Relaxed surfaces of Ca3CrO5 (P4/nmm)

Miller indices refer to the conventional cell with roughly a = 7.1 Å, c = 5.2 Å. A slab's termination, or an adsorbate's site, needn't be the most stable one. Unless it was free, the lattice is the bulk crystal's, which may come from another functional.

A (101) slab (24 Ca, 8 Cr and 40 O atoms), relaxed in r2SCAN+U with the first 32 atoms held:
72
Lattice="8.7788 0 0 0 14.207 0 0 0 23.3677" pbc="T T F"
O 4.685 5.328 8.881
O 4.685 12.431 8.881
O 6.304 1.776 9.008
O 6.304 8.879 9.008
O 1.684 5.328 9.325
O 1.684 12.431 9.325
Cr 8.7 5.328 9.397
Cr 8.7 12.431 9.397
Ca 8.527 1.776 9.636
Ca 8.527 8.879 9.636
O 8.058 3.944 10.282
O 8.058 6.712 10.282
O 8.058 11.047 10.282
O 8.058 13.815 10.282
Ca 5.748 0 10.44
Ca 5.748 3.552 10.44
Ca 5.748 7.103 10.44
Ca 5.748 10.655 10.44
O 3.438 0.392 10.599
O 3.438 3.16 10.599
O 3.438 7.495 10.599
O 3.438 10.263 10.599
Ca 2.969 5.328 11.245
Ca 2.969 12.431 11.245
Cr 2.796 1.776 11.484
Cr 2.796 8.879 11.484
O 1.033 1.776 11.556
O 1.033 8.879 11.556
O 5.192 5.328 11.873
O 5.192 12.431 11.873
O 6.811 1.776 11.999
O 6.811 8.879 11.999
O 6.231 0.315 6.469
O 6.448 3.199 6.495
O 6.231 7.419 6.469
O 6.45 10.303 6.495
Ca 8.611 3.138 6.697
Ca 8.613 10.242 6.696
Ca 6.088 5.346 7.166
Ca 6.089 12.45 7.166
Cr 5.735 1.737 7.265
Cr 5.736 8.842 7.265
O 3.984 1.843 7.465
O 3.984 8.948 7.465
O 8.27 5.099 7.701
O 8.271 12.203 7.701
O 1.207 2.065 8.024
O 1.208 9.169 8.024
Ca 2.79 0.22 8.417
Ca 2.791 7.324 8.417
Ca 2.974 3.587 8.451
Ca 2.975 10.691 8.451
Ca 8.52 0.036 12.43
Ca 8.521 7.14 12.429
Ca 8.705 3.773 12.464
Ca 8.707 10.876 12.464
O 1.509 5.617 12.856
O 1.509 12.72 12.856
O 3.225 1.547 13.18
O 3.225 8.652 13.18
O 7.512 5.397 13.417
O 7.512 12.498 13.417
Cr 5.76 5.29 13.616
Cr 5.76 12.393 13.616
Ca 5.407 1.795 13.715
Ca 5.407 8.898 13.715
Ca 2.882 6.691 14.184
Ca 2.884 13.793 14.184
O 5.266 3.868 14.412
O 5.045 6.751 14.386
O 5.262 10.971 14.411
O 5.047 13.855 14.386

A (101) slab (24 Ca, 8 Cr and 40 O atoms), relaxed in r2SCAN+U with the first 20 atoms held:
72
Lattice="8.7788 0 0 0 14.207 0 0 0 23.3677" pbc="T T F"
O 6.231 0.315 6.463
O 6.448 3.199 6.489
O 6.231 7.419 6.462
O 6.45 10.303 6.489
Ca 8.611 3.138 6.69
Ca 8.613 10.242 6.689
Ca 6.088 5.346 7.16
Ca 6.089 12.45 7.16
Cr 5.735 1.737 7.259
Cr 5.736 8.842 7.258
O 3.984 1.843 7.459
O 3.984 8.948 7.458
O 8.27 5.099 7.695
O 8.271 12.203 7.694
O 1.207 2.065 8.017
O 1.208 9.169 8.018
Ca 2.79 0.22 8.41
Ca 2.974 3.587 8.444
Ca 2.791 7.324 8.41
Ca 2.975 10.691 8.445
O 4.69 5.333 8.91
O 4.691 12.436 8.91
O 6.363 1.879 8.969
O 6.363 8.983 8.969
O 1.768 5.401 9.193
O 1.768 12.504 9.194
Cr 0.006 5.34 9.341
Cr 0.006 12.443 9.341
Ca 8.532 1.871 9.739
Ca 8.532 8.975 9.739
O 8.13 6.773 10.133
O 8.13 13.876 10.133
Ca 5.797 0.071 10.382
O 8.186 4.047 10.404
Ca 5.797 7.174 10.383
O 8.186 11.151 10.404
O 3.438 0.485 10.53
O 3.438 7.589 10.53
Ca 5.862 3.547 10.564
Ca 5.862 10.651 10.564
O 3.52 3.177 10.728
O 3.52 10.28 10.728
Ca 3.185 5.389 11.047
Ca 3.185 12.492 11.048
Cr 2.841 1.779 11.58
Cr 2.841 8.883 11.58
O 1.075 1.909 11.7
O 1.075 9.012 11.7
O 6.799 1.651 11.906
O 6.799 8.754 11.906
O 5.306 5.442 11.954
O 5.307 12.546 11.953
Ca 8.602 0.056 12.334
Ca 8.602 7.159 12.334
Ca 0.219 3.933 12.532
Ca 0.219 11.037 12.532
O 1.677 5.657 12.692
O 1.677 12.761 12.693
O 3.36 1.463 13.226
O 3.36 8.566 13.226
O 7.698 5.474 13.485
O 7.698 12.578 13.486
Ca 5.543 1.72 13.732
Cr 5.948 5.31 13.665
Ca 5.543 8.824 13.732
Cr 5.947 12.413 13.665
Ca 3.061 6.561 14.115
Ca 3.06 13.665 14.116
O 5.486 3.819 14.353
O 5.486 10.922 14.353
O 5.204 6.708 14.509
O 5.203 13.811 14.509

A (101) slab with H added as an adsorbate (24 Ca, 8 Cr, 1 H and 40 O atoms, net moment 1 μB), relaxed in r2SCAN+U with the first 20 atoms held:
73
Lattice="8.7788 0 0 0 14.207 0 0 0 23.3677" pbc="T T F"
O 6.231 0.315 6.463
O 6.448 3.199 6.489
O 6.231 7.419 6.462
O 6.45 10.303 6.489
Ca 8.611 3.138 6.69
Ca 8.613 10.242 6.689
Ca 6.088 5.346 7.16
Ca 6.089 12.45 7.16
Cr 5.735 1.737 7.259
Cr 5.736 8.842 7.258
O 3.984 1.843 7.459
O 3.984 8.948 7.458
O 8.27 5.099 7.695
O 8.271 12.203 7.694
O 1.207 2.065 8.017
O 1.208 9.169 8.018
Ca 2.79 0.22 8.41
Ca 2.974 3.587 8.444
Ca 2.791 7.324 8.41
Ca 2.975 10.691 8.445
O 4.637 5.392 8.876
O 4.672 12.442 8.876
O 6.359 1.888 8.97
O 6.374 8.974 8.969
O 1.749 5.4 9.209
O 1.772 12.507 9.202
Cr 8.769 5.33 9.349
Cr 0.013 12.437 9.339
Ca 8.531 1.864 9.732
Ca 8.545 8.974 9.744
O 8.121 6.772 10.139
O 8.115 13.873 10.105
Ca 5.777 0.039 10.343
O 8.171 4.038 10.421
Ca 5.795 7.172 10.382
O 8.196 11.144 10.405
O 3.422 0.491 10.541
Ca 5.861 10.664 10.52
Ca 5.861 3.469 10.643
O 3.444 7.599 10.553
O 3.489 3.181 10.723
O 3.517 10.294 10.716
Ca 3.186 5.393 11.038
Ca 3.176 12.504 11.082
Cr 2.811 1.785 11.58
Cr 2.865 8.907 11.593
O 1.041 1.89 11.717
O 1.098 9.008 11.729
O 6.741 1.586 11.904
O 5.31 5.415 11.948
O 6.81 8.776 11.948
O 5.334 12.521 11.864
Ca 8.528 0.019 12.309
Ca 8.606 7.165 12.327
Ca 0.229 3.942 12.545
Ca 0.195 11.024 12.554
O 1.68 5.671 12.692
O 1.646 12.762 12.702
O 3.324 1.514 13.238
O 3.43 8.634 13.243
O 7.698 5.495 13.486
O 7.686 12.549 13.521
Cr 5.905 12.371 13.645
Ca 5.511 1.568 13.749
Cr 5.957 5.247 13.653
Ca 5.607 8.751 13.805
Ca 3.049 6.615 14.092
Ca 2.845 13.781 14.191
O 5.606 3.704 14.291
O 5.182 6.631 14.512
O 4.951 13.645 14.555
O 5.857 10.704 14.9
H 5.839 10.967 15.821

A (101) slab with H added as an adsorbate (24 Ca, 8 Cr, 1 H and 40 O atoms, net moment 1 μB), relaxed in r2SCAN+U with the first 20 atoms held:
73
Lattice="8.7788 0 0 0 14.207 0 0 0 23.3677" pbc="T T F"
O 6.231 0.315 6.463
O 6.448 3.199 6.489
O 6.231 7.419 6.462
O 6.45 10.303 6.489
Ca 8.611 3.138 6.69
Ca 8.613 10.242 6.689
Ca 6.088 5.346 7.16
Ca 6.089 12.45 7.16
Cr 5.735 1.737 7.259
Cr 5.736 8.842 7.258
O 3.984 1.843 7.459
O 3.984 8.948 7.458
O 8.27 5.099 7.695
O 8.271 12.203 7.694
O 1.207 2.065 8.017
O 1.208 9.169 8.018
Ca 2.79 0.22 8.41
Ca 2.974 3.587 8.444
Ca 2.791 7.324 8.41
Ca 2.975 10.691 8.445
O 4.733 5.282 8.938
O 4.676 12.464 8.889
O 6.368 1.885 8.963
O 6.382 8.982 8.964
O 1.768 5.4 9.196
O 1.769 12.502 9.199
Cr 0.003 5.345 9.345
Cr 0.008 12.428 9.349
Ca 8.531 1.87 9.745
Ca 8.556 8.969 9.749
O 8.13 13.872 10.121
O 8.135 6.77 10.157
Ca 5.797 0.075 10.36
O 8.171 4.051 10.402
Ca 5.803 7.188 10.373
O 8.215 11.139 10.433
O 3.436 0.496 10.532
Ca 5.832 3.566 10.484
O 3.466 7.578 10.482
Ca 5.885 10.645 10.574
O 3.502 3.194 10.748
O 3.553 10.28 10.704
Ca 3.14 5.409 11.085
Ca 3.191 12.494 11.052
Cr 2.885 8.871 11.55
Cr 2.834 1.781 11.588
O 1.065 1.908 11.707
O 1.123 8.989 11.699
O 6.805 1.66 11.895
O 6.78 8.733 11.908
O 5.333 12.56 11.907
O 5.257 5.452 11.983
Ca 8.608 0.029 12.322
Ca 8.583 7.198 12.397
Ca 0.192 3.916 12.528
Ca 0.258 11 12.603
O 1.619 5.664 12.707
O 1.688 12.757 12.705
O 3.351 1.458 13.233
O 3.487 8.468 13.152
O 7.639 5.458 13.516
O 7.694 12.56 13.476
Cr 5.923 5.213 13.621
Cr 5.94 12.42 13.624
Ca 5.539 1.69 13.707
Ca 5.595 8.849 13.76
Ca 2.766 6.691 14.221
Ca 3.037 13.663 14.156
O 5.42 10.931 14.277
O 5.491 3.784 14.416
O 5.192 13.805 14.479
O 5.114 6.636 14.718
H 5.39 6.424 15.619

A (101) slab with H added as an adsorbate (24 Ca, 8 Cr, 1 H and 40 O atoms, net moment 1 μB), relaxed in r2SCAN+U with the first 20 atoms held:
73
Lattice="8.7788 0 0 0 14.207 0 0 0 23.3677" pbc="T T F"
O 6.231 0.315 6.463
O 6.448 3.199 6.489
O 6.231 7.419 6.462
O 6.45 10.303 6.489
Ca 8.611 3.138 6.69
Ca 8.613 10.242 6.689
Ca 6.088 5.346 7.16
Ca 6.089 12.45 7.16
Cr 5.735 1.737 7.259
Cr 5.736 8.842 7.258
O 3.984 1.843 7.459
O 3.984 8.948 7.458
O 8.27 5.099 7.695
O 8.271 12.203 7.694
O 1.207 2.065 8.017
O 1.208 9.169 8.018
Ca 2.79 0.22 8.41
Ca 2.974 3.587 8.444
Ca 2.791 7.324 8.41
Ca 2.975 10.691 8.445
O 4.664 5.376 8.882
O 4.699 12.406 8.91
O 6.367 1.876 8.966
O 6.374 8.969 8.961
O 1.76 5.399 9.197
O 1.77 12.502 9.228
Cr 0.007 12.447 9.344
Cr 0 5.322 9.352
Ca 8.537 1.874 9.719
Ca 8.536 8.965 9.741
O 8.13 6.767 10.129
O 8.13 13.876 10.143
Ca 5.798 0.06 10.348
O 8.19 4.036 10.431
Ca 5.794 7.151 10.358
O 8.166 11.152 10.402
O 3.465 0.467 10.521
O 3.428 7.606 10.531
Ca 5.838 10.624 10.501
Ca 5.867 3.513 10.609
O 3.527 3.184 10.688
O 3.498 10.302 10.765
Ca 3.179 5.393 11.049
Ca 3.156 12.511 11.127
Cr 2.852 1.785 11.544
O 1.082 1.898 11.639
Cr 2.83 8.883 11.596
O 1.059 9.028 11.718
O 6.73 1.593 11.91
O 5.315 5.447 11.914
O 6.805 8.763 11.9
O 5.405 12.468 11.915
Ca 8.606 7.131 12.33
Ca 8.557 0.154 12.35
Ca 0.169 11.011 12.498
Ca 0.243 3.893 12.603
O 1.674 5.651 12.701
O 1.564 12.766 12.721
O 3.361 1.508 13.183
O 3.348 8.536 13.233
O 7.682 5.456 13.47
Cr 5.931 5.281 13.631
Ca 5.535 8.753 13.714
Cr 5.673 12.367 13.681
O 7.563 12.642 13.665
Ca 5.527 1.653 13.784
Ca 3.027 6.535 14.16
O 5.442 3.779 14.264
Ca 2.665 13.895 14.27
O 5.441 10.857 14.381
O 5.179 6.666 14.49
H 7.902 12.873 14.546
O 4.902 13.706 14.508

A (101) slab with H added as an adsorbate (24 Ca, 8 Cr, 1 H and 40 O atoms, net moment 1 μB), relaxed in r2SCAN+U with the first 20 atoms held:
73
Lattice="8.7788 0 0 0 14.207 0 0 0 23.3677" pbc="T T F"
O 6.231 0.315 6.463
O 6.448 3.199 6.489
O 6.231 7.419 6.462
O 6.45 10.303 6.489
Ca 8.611 3.138 6.69
Ca 8.613 10.242 6.689
Ca 6.088 5.346 7.16
Ca 6.089 12.45 7.16
Cr 5.735 1.737 7.259
Cr 5.736 8.842 7.258
O 3.984 1.843 7.459
O 3.984 8.948 7.458
O 8.27 5.099 7.695
O 8.271 12.203 7.694
O 1.207 2.065 8.017
O 1.208 9.169 8.018
Ca 2.79 0.22 8.41
Ca 2.974 3.587 8.444
Ca 2.791 7.324 8.41
Ca 2.975 10.691 8.445
O 4.623 5.421 8.862
O 4.713 12.385 8.88
O 6.374 1.903 8.957
O 6.38 8.984 8.964
O 1.764 5.394 9.19
O 1.759 12.506 9.243
Cr 0.006 5.302 9.349
Cr 8.769 12.443 9.355
Ca 8.543 1.849 9.735
Ca 8.541 8.967 9.771
O 8.156 6.754 10.117
O 8.089 13.862 10.136
Ca 5.755 0.087 10.32
Ca 5.835 7.191 10.388
Ca 5.799 10.755 10.356
O 8.139 11.147 10.405
O 3.41 0.426 10.544
O 8.234 4.016 10.451
O 3.459 7.636 10.558
O 3.532 3.157 10.714
Ca 5.906 3.469 10.706
O 3.512 10.347 10.707
Ca 3.237 5.391 10.974
Ca 3.007 12.495 11.2
Cr 2.882 1.757 11.591
Cr 2.906 8.947 11.607
O 1.103 1.845 11.704
O 6.668 1.593 11.833
O 1.142 9.023 11.788
O 5.335 12.526 11.846
O 6.991 8.71 11.883
O 5.302 5.497 11.974
Ca 8.712 7.088 12.308
Ca 8.488 0.162 12.401
Ca 0.38 3.893 12.582
Ca 8.687 10.824 12.581
O 1.791 5.667 12.675
O 1.376 12.707 12.836
O 3.425 1.436 13.219
O 3.614 8.718 13.206
O 7.793 5.389 13.425
Cr 6.05 5.28 13.64
Cr 5.692 12.345 13.578
Ca 5.822 8.894 13.702
Ca 5.708 1.565 13.857
Ca 3.319 6.612 13.936
O 6.812 11 13.948
O 5.523 3.776 14.24
Ca 2.64 13.858 14.254
O 7.85 0.693 14.477
O 5.434 6.759 14.478
O 4.777 13.469 14.603
H 7.801 0.182 15.289

A (101) slab with H added as an adsorbate (24 Ca, 8 Cr, 1 H and 40 O atoms, net moment 1 μB), relaxed in r2SCAN+U with the first 20 atoms held:
73
Lattice="8.7788 0 0 0 14.207 0 0 0 23.3677" pbc="T T F"
O 6.231 0.315 6.463
O 6.448 3.199 6.489
O 6.231 7.419 6.462
O 6.45 10.303 6.489
Ca 8.611 3.138 6.69
Ca 8.613 10.242 6.689
Ca 6.088 5.346 7.16
Ca 6.089 12.45 7.16
Cr 5.735 1.737 7.259
Cr 5.736 8.842 7.258
O 3.984 1.843 7.459
O 3.984 8.948 7.458
O 8.27 5.099 7.695
O 8.271 12.203 7.694
O 1.207 2.065 8.017
O 1.208 9.169 8.018
Ca 2.79 0.22 8.41
Ca 2.974 3.587 8.444
Ca 2.791 7.324 8.41
Ca 2.975 10.691 8.445
O 4.689 5.37 8.927
O 4.712 12.389 8.876
O 6.373 1.907 8.957
O 6.373 8.97 8.972
O 1.77 5.397 9.149
O 1.758 12.508 9.241
Cr 0.008 5.307 9.347
Cr 8.769 12.444 9.355
Ca 8.541 1.845 9.73
Ca 8.542 8.965 9.779
O 8.165 6.752 10.133
O 8.086 13.86 10.142
Ca 5.758 0.096 10.322
O 8.24 4.012 10.433
Ca 5.843 7.199 10.447
Ca 5.805 10.76 10.354
O 8.146 11.145 10.404
O 3.422 0.421 10.543
O 3.46 7.63 10.541
O 3.543 3.152 10.699
Ca 5.903 3.495 10.673
O 3.527 10.348 10.689
Ca 3.223 5.381 10.938
Ca 3.012 12.493 11.194
Cr 2.896 1.757 11.584
Cr 2.931 8.951 11.597
O 1.116 1.836 11.681
O 6.667 1.618 11.824
O 1.17 9.037 11.79
O 5.332 12.53 11.839
O 7.021 8.715 11.901
O 5.165 5.568 12.129
Ca 8.762 7.092 12.326
Ca 8.5 0.175 12.408
Ca 0.395 3.872 12.574
O 1.789 5.647 12.639
Ca 8.703 10.83 12.583
O 1.392 12.725 12.835
O 3.44 1.468 13.216
O 3.686 8.704 13.166
O 7.794 5.371 13.344
Cr 5.714 12.378 13.567
Cr 6.087 5.297 13.718
Ca 5.869 8.912 13.74
Ca 3.469 6.538 13.782
Ca 5.732 1.606 13.861
O 6.834 11.036 13.943
Ca 2.663 13.883 14.248
O 5.566 3.801 14.34
O 7.913 0.81 14.461
O 5.535 6.789 14.562
O 4.808 13.514 14.584
H 7.896 0.415 15.335

A (101) slab with H added as an adsorbate (24 Ca, 8 Cr, 1 H and 40 O atoms, net moment 1 μB), relaxed in r2SCAN+U with the first 20 atoms held:
73
Lattice="8.7788 0 0 0 14.207 0 0 0 23.3677" pbc="T T F"
O 6.231 0.315 6.463
O 6.448 3.199 6.489
O 6.231 7.419 6.462
O 6.45 10.303 6.489
Ca 8.611 3.138 6.69
Ca 8.613 10.242 6.689
Ca 6.088 5.346 7.16
Ca 6.089 12.45 7.16
Cr 5.735 1.737 7.259
Cr 5.736 8.842 7.258
O 3.984 1.843 7.459
O 3.984 8.948 7.458
O 8.27 5.099 7.695
O 8.271 12.203 7.694
O 1.207 2.065 8.017
O 1.208 9.169 8.018
Ca 2.79 0.22 8.41
Ca 2.974 3.587 8.444
Ca 2.791 7.324 8.41
Ca 2.975 10.691 8.445
O 4.687 5.285 8.888
O 4.721 12.381 8.909
O 6.413 1.876 8.953
O 6.388 8.986 8.961
O 1.745 5.414 9.206
O 1.766 12.501 9.196
Cr 8.762 5.323 9.361
Cr 0.003 12.453 9.355
Ca 8.581 1.822 9.728
Ca 8.557 8.918 9.72
O 8.084 6.736 10.197
Ca 5.719 0.105 10.327
O 8.222 11.103 10.347
O 8.137 13.845 10.258
Ca 5.766 3.665 10.384
O 8.196 4.003 10.399
Ca 5.792 7.283 10.418
O 3.432 0.459 10.487
O 3.467 7.564 10.501
Ca 5.884 10.734 10.45
O 3.463 3.14 10.728
O 3.568 10.229 10.733
Ca 3.176 5.368 11.04
Ca 3.2 12.457 11.047
Cr 2.635 1.691 11.615
Cr 2.855 8.831 11.581
O 1.085 8.862 11.651
O 5.4 12.605 11.842
O 0.742 1.805 11.853
O 6.32 1.91 11.934
O 5.359 5.551 11.859
O 6.89 8.965 12.005
H 7.264 1.899 12.135
Ca 8.588 7.083 12.419
Ca 0.362 3.92 12.533
Ca 0.081 10.742 12.493
Ca 0.212 13.927 12.505
O 1.693 5.697 12.718
O 1.731 12.355 12.733
O 3.382 8.468 13.207
O 2.861 1.064 13.371
O 7.66 5.199 13.527
Cr 5.921 5.425 13.573
O 7.699 12.357 13.562
Cr 5.96 12.597 13.561
Ca 4.863 2 13.744
Ca 5.443 9.15 13.711
Ca 3.279 6.35 14.1
O 4.731 4.272 14.204
O 4.911 11.347 14.235
Ca 3.219 13.174 14.176
O 5.478 6.953 14.346
O 5.343 14.078 14.311

A (101) slab (24 Ca, 8 Cr and 40 O atoms), relaxed in r2SCAN+U with the first 20 atoms held:
72
Lattice="8.7788 0 0 0 14.207 0 0 0 23.3677" pbc="T T F"
O 6.231 0.315 6.463
O 6.448 3.199 6.489
O 6.231 7.419 6.462
O 6.45 10.303 6.489
Ca 8.611 3.138 6.69
Ca 8.613 10.242 6.689
Ca 6.088 5.346 7.16
Ca 6.089 12.45 7.16
Cr 5.735 1.737 7.259
Cr 5.736 8.842 7.258
O 3.984 1.843 7.459
O 3.984 8.948 7.458
O 8.27 5.099 7.695
O 8.271 12.203 7.694
O 1.207 2.065 8.017
O 1.208 9.169 8.018
Ca 2.79 0.22 8.41
Ca 2.974 3.587 8.444
Ca 2.791 7.324 8.41
Ca 2.975 10.691 8.445
O 4.682 5.259 8.9
O 4.684 12.361 8.902
O 6.388 1.901 8.958
O 6.389 9.005 8.958
O 1.768 5.408 9.186
O 1.769 12.511 9.187
Cr 0.007 5.352 9.343
Cr 0.007 12.455 9.343
Ca 8.549 1.848 9.746
Ca 8.549 8.951 9.746
O 8.12 6.758 10.192
O 8.121 13.861 10.192
Ca 5.812 0.193 10.444
O 8.232 4.029 10.381
Ca 5.812 7.297 10.443
O 8.232 11.133 10.38
O 3.456 0.473 10.497
Ca 5.883 3.62 10.504
O 3.456 7.577 10.498
Ca 5.883 10.725 10.503
O 3.531 3.151 10.797
O 3.53 10.254 10.797
Ca 3.205 5.38 11.017
Ca 3.205 12.483 11.018
Cr 2.847 1.715 11.601
Cr 2.847 8.819 11.602
O 1.076 1.81 11.696
O 1.075 8.914 11.696
O 6.769 1.798 11.935
O 5.355 5.559 11.904
O 6.77 8.902 11.935
O 5.354 12.663 11.906
Ca 8.649 7.065 12.413
Ca 8.65 14.169 12.413
Ca 0.279 3.833 12.49
Ca 0.277 10.936 12.489
O 1.699 5.612 12.687
O 1.699 12.715 12.688
O 3.359 1.315 13.223
O 3.359 8.42 13.224
O 7.713 5.24 13.522
O 7.714 12.345 13.522
Cr 5.974 5.447 13.611
Cr 5.974 12.551 13.613
Ca 5.434 2.002 13.715
Ca 5.435 9.106 13.715
Ca 3.295 6.279 14.07
Ca 3.295 13.38 14.071
O 4.911 4.206 14.242
O 4.912 11.31 14.244
O 5.464 6.942 14.408
O 5.463 14.046 14.409
